Relaxed structures from a DFT study of cleavage through a sheet of Nb on Cu sites in the (111) plane of Cu (Fm-3m); 4.52 Nb per nm² or 1 per 4 primitive cells of the plane, neutral cell, cut between atomic planes 2.06 Å apart

They can include metastable forms, forms that only their symmetry keeps from distorting, and reference structures, such as a clean host or a free molecule. Many lattices were held, and may come from another functional. Learned potentials proposed many of the starting structures, and made any amorphous part.

A slab (27 Cu and 1 Nb atoms), relaxed in r2SCAN with the first 4 atoms held:
28
Lattice="5.0534 0 0 2.5267 4.3764 0 0 0 24.9" pbc="T T F"
Cu 1.264 0.728 12.439
Cu 3.79 0.728 12.439
Cu 2.527 2.917 12.439
Cu 5.054 2.917 12.439
Cu 1.264 0.728 6.293
Cu 3.79 0.729 6.292
Cu 2.527 2.916 6.292
Cu 5.053 2.916 6.292
Cu 2.527 1.458 8.336
Cu 5.054 1.458 8.336
Cu 3.79 3.646 8.336
Cu 6.317 3.646 8.333
Cu 1.264 2.189 10.384
Cu 3.79 2.187 10.383
Cu 2.526 4.375 10.384
Cu 5.055 4.375 10.384
Cu 2.527 1.458 14.495
Cu 5.053 1.458 14.495
Cu 3.79 3.646 14.495
Cu 6.317 3.646 14.518
Cu 3.79 2.187 16.533
Cu 0.021 0.011 16.576
Cu 2.506 0.011 16.576
Cu 1.264 2.164 16.576
Cu 3.79 0.725 18.581
Cu 2.524 2.918 18.581
Cu 5.056 2.918 18.581
Nb 1.264 0.728 18.968

A slab (27 Cu and 1 Nb atoms, net moment 1.2 μB), relaxed in r2SCAN with the first 4 atoms held:
28
Lattice="5.0534 0 0 2.5267 4.3764 0 0 0 24.9" pbc="T T F"
Cu 1.264 0.728 12.439
Cu 3.79 0.728 12.439
Cu 2.527 2.917 12.439
Cu 5.054 2.917 12.439
Cu 1.264 0.728 6.295
Cu 3.79 0.729 6.296
Cu 2.527 2.916 6.296
Cu 5.053 2.916 6.296
Cu 2.527 1.458 8.339
Cu 5.054 1.458 8.339
Cu 3.79 3.646 8.339
Cu 6.317 3.646 8.335
Cu 1.264 2.189 10.385
Cu 3.79 2.187 10.386
Cu 2.526 4.375 10.385
Cu 5.055 4.375 10.385
Cu 2.527 1.458 14.494
Cu 5.053 1.458 14.494
Cu 3.79 3.645 14.494
Cu 6.317 3.646 14.517
Cu 3.79 2.187 16.534
Cu 0.02 0.01 16.573
Cu 2.507 0.01 16.573
Cu 1.264 2.165 16.573
Cu 3.79 0.726 18.584
Cu 2.525 2.918 18.584
Cu 5.055 2.918 18.584
Nb 1.264 0.728 18.967

A periodic cell of the crystal with a sheet of the guest (Cu27Nb), relaxed in r2SCAN with its height free:
{"group": "R-3m", "cell": {"a": 5.053, "c": 43.997}, "sites": [["Cu", "6c", 0, 0, 0.1429], ["Cu", "6c", 0, 0, 0.2857], ["Cu", "6c", 0, 0, 0.4304], ["Cu", "9e", 0, 0.5, 0], ["Cu", "18h", 0.0011, 0.5006, 0.8567], ["Cu", "18h", 0.0019, 0.5009, 0.4293], ["Cu", "18h", 0.0043, 0.5022, 0.2837], ["Nb", "3a", 0, 0, 0]]}

A periodic cell of the crystal with a sheet of the guest (Cu27Nb, net moment 1.1 μB), relaxed in r2SCAN with its height free:
{"group": "R-3m", "cell": {"a": 5.053, "c": 43.997}, "sites": [["Cu", "6c", 0, 0, 0.1429], ["Cu", "6c", 0, 0, 0.2857], ["Cu", "6c", 0, 0, 0.4304], ["Cu", "9e", 0, 0.5, 0], ["Cu", "18h", 0.0011, 0.5006, 0.8567], ["Cu", "18h", 0.0019, 0.5009, 0.4293], ["Cu", "18h", 0.0043, 0.5022, 0.2837], ["Nb", "3a", 0, 0, 0]]}
